Relaxed structures from a DFT study of these cases:
- the reaction Al* + CH3COOH(g) → Al(CH3COO)* + H* (on O) at a top Al atom (originally bonded to 3 O) on bare amorphous Al2O3
- a top Al atom (originally bonded to 3 O) carrying 1 CH3COO (the surface has 1 H on its O atoms) on bare amorphous Al2O3

They can include metastable forms and reference structures, such as a clean host or a free molecule. Learned potentials proposed many of the starting structures, and made any amorphous part.

A slab (Al36C2H10O59), relaxed in r2SCAN+rVV10 with the first 52 atoms held:
107
Lattice="10.3634 0 0 -0.0736 10.699 0 0 0 30" pbc="T T F"
H 0.559 4.656 6
H 9.607 0.713 6.199
H 5.632 10.403 6.731
O 0.467 5.129 6.829
O 9.748 10.666 6.761
H 9.216 6.821 7.071
O 5.081 10.394 7.52
H 5.85 3.325 7.611
H 1.074 0.032 7.696
O 8.667 6.339 7.703
O 9.895 2.857 7.856
O 7.309 9.059 7.923
O 7.394 1.112 8.008
O 5.21 2.731 8.013
O 2.407 3.369 8.13
Al 9.449 4.684 8.081
Al 1.776 5.05 8.104
O 2.843 6.349 8.106
Al 8.641 10.293 8.097
O 1.708 0.529 8.281
Al 1.059 2.227 8.485
Al 5.694 1.061 8.626
O 7.882 4.029 8.639
O 9.609 8.793 8.656
Al 8.473 2.212 8.85
Al 5.698 9.097 8.78
Al 8.071 7.672 8.858
O 3.776 9.044 9.201
Al 3.864 3.176 9.336
O 0.419 4.942 9.326
O 9.387 0.712 9.424
Al 3.141 7.388 9.432
O 4.031 1.361 9.509
O 6.329 7.542 9.528
Al 2.936 10.63 9.5
O 5.972 10.427 9.972
Al 6.879 4.149 10.114
O 0.801 2.328 10.245
O 5.134 4.168 10.174
Al 10.305 8.272 10.16
O 1.593 7.613 10.329
O 9.011 7.104 10.36
O 7.605 2.534 10.503
O 2.728 4.054 10.619
Al 0.226 0.58 10.739
O 4.096 6.629 10.674
Al 0.954 4.024 10.781
O 1.936 10.629 10.955
O 7.274 5.504 11.122
Al 5.875 6.843 11.183
O 9.971 9.604 11.252
Al 4.009 4.947 11.604
Al 5.897 10.121 11.662
Al 8.984 6.064 11.774
Al 8.084 1.843 11.997
O 10.135 4.587 12.018
Al 1.818 7.172 12.032
O 6.284 8.4 12.132
O 9.763 1.44 12.151
O 0.069 7.275 12.42
O 7.242 0.384 12.498
O 4.409 10.573 12.487
O 2.432 5.615 12.611
O 4.572 3.51 12.696
O 5.2 5.979 12.664
Al 2.521 10.384 12.712
O 2.481 8.53 12.907
O 2.338 1.602 13.127
Al 10.211 8.948 13.092
Al 0.611 1.463 13.439
O 7.575 2.835 13.417
O 8.526 5.841 13.516
O 0.752 10.438 13.5
Al 3.486 2.67 13.818
Al 5.906 3.27 13.829
Al 6.881 8.345 13.79
O 8.525 9.046 13.827
Al 9.874 4.619 13.87
O 10.32 2.875 14.245
Al 7.76 10.623 14.151
Al 4.816 0.073 14.252
Al 2.353 5.388 14.368
Al 5.039 6.106 14.371
O 4.986 1.827 14.501
O 6.213 9.843 14.58
O 3.248 10.08 14.723
O 0.711 8.278 14.826
Al 2.517 8.476 14.79
Al 8.683 2.628 14.904
O 2.972 3.901 14.872
O 6.019 4.672 14.908
O 0.67 5.551 14.853
O 3.434 6.746 14.866
O 6.442 7.085 14.878
Al 7.609 5.637 15.032
O 8.498 0.992 15.275
O 8.644 4.254 15.451
Al 0.102 6.96 15.732
O 8.726 6.778 16.125
H 8.273 7.579 16.404
O 2.646 8.407 16.731
O 0.949 7.059 17.312
C 1.989 7.774 17.578
C 2.409 7.801 19.011
H 3.202 8.525 19.167
H 2.759 6.804 19.284
H 1.55 8.021 19.644

A slab (Al36C2H10O59), relaxed in r2SCAN+rVV10 with the first 52 atoms held:
107
Lattice="10.3634 0 0 -0.0736 10.699 0 0 0 30" pbc="T T F"
H 0.559 4.656 6
H 9.607 0.713 6.199
H 5.632 10.403 6.731
O 0.467 5.129 6.829
O 9.748 10.666 6.761
H 9.216 6.821 7.071
O 5.081 10.394 7.52
H 5.85 3.325 7.611
H 1.074 0.032 7.696
O 8.667 6.339 7.703
O 9.895 2.857 7.856
O 7.309 9.059 7.923
O 7.394 1.112 8.008
O 5.21 2.731 8.013
O 2.407 3.369 8.13
Al 9.449 4.684 8.081
Al 1.776 5.05 8.104
O 2.843 6.349 8.106
Al 8.641 10.293 8.097
O 1.708 0.529 8.281
Al 1.059 2.227 8.485
Al 5.694 1.061 8.626
O 7.882 4.029 8.639
O 9.609 8.793 8.656
Al 8.473 2.212 8.85
Al 5.698 9.097 8.78
Al 8.071 7.672 8.858
O 3.776 9.044 9.201
Al 3.864 3.176 9.336
O 0.419 4.942 9.326
O 9.387 0.712 9.424
Al 3.141 7.388 9.432
O 4.031 1.361 9.509
O 6.329 7.542 9.528
Al 2.936 10.63 9.5
O 5.972 10.427 9.972
Al 6.879 4.149 10.114
O 0.801 2.328 10.245
O 5.134 4.168 10.174
Al 10.305 8.272 10.16
O 1.593 7.613 10.329
O 9.011 7.104 10.36
O 7.605 2.534 10.503
O 2.728 4.054 10.619
Al 0.226 0.58 10.739
O 4.096 6.629 10.674
Al 0.954 4.024 10.781
O 1.936 10.629 10.955
O 7.274 5.504 11.122
Al 5.875 6.843 11.183
O 9.971 9.604 11.252
Al 4.009 4.947 11.604
Al 5.875 10.131 11.662
Al 8.939 6.055 11.775
O 10.14 4.62 11.917
Al 8.069 1.861 12.004
Al 1.795 7.158 12.038
O 6.251 8.409 12.148
O 9.752 1.476 12.164
O 7.242 0.39 12.465
O 0.028 7.211 12.455
O 4.391 10.6 12.49
O 2.406 5.604 12.644
O 5.201 5.959 12.648
O 4.532 3.506 12.705
Al 2.482 10.406 12.737
O 2.406 8.536 12.913
Al 10.237 8.907 13.145
O 2.242 1.638 13.199
Al 0.502 1.455 13.541
O 7.522 2.834 13.455
O 0.725 10.437 13.512
O 8.56 5.572 13.587
Al 10.131 4.735 13.683
Al 3.443 2.678 13.842
Al 6.865 8.392 13.812
O 8.523 9.019 13.771
Al 5.855 3.302 13.86
Al 7.833 10.616 14.078
O 10.273 3.042 14.236
Al 4.814 0.094 14.254
Al 2.417 5.429 14.429
Al 5.08 6.131 14.357
O 4.952 1.844 14.522
O 6.257 9.924 14.581
O 3.238 10.087 14.695
Al 8.662 2.661 14.843
O 6.467 7.1 14.836
O 0.678 8.254 14.842
Al 2.483 8.488 14.814
O 3.001 3.923 14.915
O 6.031 4.702 14.914
O 0.732 5.569 14.884
O 3.483 6.79 14.859
O 8.831 0.98 15.02
Al 7.644 5.692 15.15
Al 0.015 6.955 15.798
O 8.27 3.97 15.94
O 8.778 6.529 16.17
H 8.893 4.257 16.619
O 2.646 8.448 16.719
O 1.002 7.047 17.32
C 2.019 7.783 17.573
C 2.477 7.812 18.996
H 3.263 8.547 19.135
H 2.849 6.819 19.257
H 1.629 8.016 19.649

A slab (Al36C2H10O59), relaxed in r2SCAN+rVV10 with the first 52 atoms held:
107
Lattice="10.3634 0 0 -0.0736 10.699 0 0 0 30" pbc="T T F"
H 0.559 4.656 6
H 9.607 0.713 6.199
H 5.632 10.403 6.731
O 0.467 5.129 6.829
O 9.748 10.666 6.761
H 9.216 6.821 7.071
O 5.081 10.394 7.52
H 5.85 3.325 7.611
H 1.074 0.032 7.696
O 8.667 6.339 7.703
O 9.895 2.857 7.856
O 7.309 9.059 7.923
O 7.394 1.112 8.008
O 5.21 2.731 8.013
O 2.407 3.369 8.13
Al 9.449 4.684 8.081
Al 1.776 5.05 8.104
O 2.843 6.349 8.106
Al 8.641 10.293 8.097
O 1.708 0.529 8.281
Al 1.059 2.227 8.485
Al 5.694 1.061 8.626
O 7.882 4.029 8.639
O 9.609 8.793 8.656
Al 8.473 2.212 8.85
Al 5.698 9.097 8.78
Al 8.071 7.672 8.858
O 3.776 9.044 9.201
Al 3.864 3.176 9.336
O 0.419 4.942 9.326
O 9.387 0.712 9.424
Al 3.141 7.388 9.432
O 4.031 1.361 9.509
O 6.329 7.542 9.528
Al 2.936 10.63 9.5
O 5.972 10.427 9.972
Al 6.879 4.149 10.114
O 0.801 2.328 10.245
O 5.134 4.168 10.174
Al 10.305 8.272 10.16
O 1.593 7.613 10.329
O 9.011 7.104 10.36
O 7.605 2.534 10.503
O 2.728 4.054 10.619
Al 0.226 0.58 10.739
O 4.096 6.629 10.674
Al 0.954 4.024 10.781
O 1.936 10.629 10.955
O 7.274 5.504 11.122
Al 5.875 6.843 11.183
O 9.971 9.604 11.252
Al 4.009 4.947 11.604
H 9.022 9.641 11.454
Al 5.899 10.083 11.673
Al 8.958 6.05 11.802
Al 8.09 1.83 11.995
O 10.132 4.607 12.005
O 9.769 1.361 12.149
Al 1.824 7.155 12.055
O 6.345 8.375 12.137
O 7.338 0.292 12.416
O 0.085 7.331 12.461
O 4.415 10.517 12.506
O 2.435 5.595 12.604
O 4.577 3.481 12.692
O 5.2 5.959 12.651
Al 2.526 10.314 12.783
O 2.471 8.477 12.988
O 2.333 1.493 13.172
O 7.553 2.754 13.415
Al 0.593 1.38 13.491
O 8.513 5.846 13.519
O 0.733 10.336 13.542
Al -0.014 8.725 13.594
Al 3.491 2.609 13.798
Al 6.934 8.294 13.831
O 8.583 8.999 13.82
Al 5.91 3.266 13.859
Al 9.867 4.636 13.912
Al 7.827 10.581 14.116
O -0.02 2.864 14.175
Al 4.845 0.03 14.282
Al 2.369 5.334 14.373
Al 5.098 6.052 14.376
O 4.994 1.786 14.49
O 6.274 9.844 14.54
O 2.96 3.827 14.847
O 3.299 9.996 14.768
Al 8.719 2.597 14.866
O 6.065 4.647 14.93
O 0.706 5.533 14.858
O 3.479 6.665 14.871
O 6.425 7.073 14.891
Al 2.633 8.361 14.928
O 0.814 8.165 15.066
O 8.669 0.936 15.176
Al 7.718 5.726 15.178
O 8.669 4.203 15.401
Al 0.088 6.815 15.96
O 8.78 6.731 16.156
O 2.805 8.272 16.825
O 1.169 6.843 17.407
C 2.198 7.565 17.663
C 2.7 7.518 19.068
H 3.121 6.526 19.243
H 3.465 8.27 19.233
H 1.87 7.639 19.763

A slab (Al36C2H10O59), relaxed in r2SCAN+rVV10 with the first 52 atoms held:
107
Lattice="10.3634 0 0 -0.0736 10.699 0 0 0 30" pbc="T T F"
H 0.559 4.656 6
H 9.607 0.713 6.199
H 5.632 10.403 6.731
O 0.467 5.129 6.829
O 9.748 10.666 6.761
H 9.216 6.821 7.071
O 5.081 10.394 7.52
H 5.85 3.325 7.611
H 1.074 0.032 7.696
O 8.667 6.339 7.703
O 9.895 2.857 7.856
O 7.309 9.059 7.923
O 7.394 1.112 8.008
O 5.21 2.731 8.013
O 2.407 3.369 8.13
Al 9.449 4.684 8.081
Al 1.776 5.05 8.104
O 2.843 6.349 8.106
Al 8.641 10.293 8.097
O 1.708 0.529 8.281
Al 1.059 2.227 8.485
Al 5.694 1.061 8.626
O 7.882 4.029 8.639
O 9.609 8.793 8.656
Al 8.473 2.212 8.85
Al 5.698 9.097 8.78
Al 8.071 7.672 8.858
O 3.776 9.044 9.201
Al 3.864 3.176 9.336
O 0.419 4.942 9.326
O 9.387 0.712 9.424
Al 3.141 7.388 9.432
O 4.031 1.361 9.509
O 6.329 7.542 9.528
Al 2.936 10.63 9.5
O 5.972 10.427 9.972
Al 6.879 4.149 10.114
O 0.801 2.328 10.245
O 5.134 4.168 10.174
Al 10.305 8.272 10.16
O 1.593 7.613 10.329
O 9.011 7.104 10.36
O 7.605 2.534 10.503
O 2.728 4.054 10.619
Al 0.226 0.58 10.739
O 4.096 6.629 10.674
Al 0.954 4.024 10.781
O 1.936 10.629 10.955
O 7.274 5.504 11.122
Al 5.875 6.843 11.183
O 9.971 9.604 11.252
Al 4.009 4.947 11.604
Al 5.889 10.113 11.678
Al 8.959 6.043 11.778
Al 8.096 1.83 11.996
O 10.145 4.611 12.008
Al 1.83 7.174 12.046
O 6.289 8.393 12.143
O 9.779 1.38 12.174
O 7.252 0.369 12.48
O 0.101 7.333 12.477
O 4.399 10.544 12.543
O 2.453 5.628 12.626
O 4.579 3.476 12.688
O 5.204 5.954 12.651
Al 2.526 10.364 12.683
O 2.547 8.523 12.903
Al 10.109 9.008 12.948
O 2.346 1.506 13.204
O 7.585 2.808 13.411
Al 0.601 1.385 13.509
O 8.542 5.849 13.511
O 0.771 10.331 13.537
Al 3.5 2.634 13.822
Al 5.919 3.254 13.836
Al 6.901 8.338 13.816
O 8.541 9.05 13.787
Al 9.901 4.639 13.89
Al 7.784 10.621 14.144
O -0.007 2.874 14.206
Al 4.84 0.038 14.324
Al 2.381 5.386 14.396
Al 5.095 6.063 14.369
O 5 1.802 14.509
O 6.264 9.847 14.589
Al 2.655 8.382 14.722
O 0.706 5.553 14.843
Al 8.722 2.629 14.88
O 2.997 3.884 14.853
O 6.072 4.649 14.905
O 3.51 6.723 14.899
O 6.453 7.067 14.859
O 3.4 9.927 14.934
Al 7.672 5.678 15.072
O 8.627 0.975 15.206
O 8.682 4.242 15.425
O 1.079 8.156 15.352
Al 0.19 6.845 15.961
O 8.764 6.782 16.107
H 8.657 6.704 17.114
O 0.679 6.416 17.62
O 9.041 6.429 18.625
C 10.263 6.249 18.654
H 1.108 4.87 19.719
C 0.602 5.819 19.904
H 1.375 6.547 20.152
H 10.262 5.718 20.725
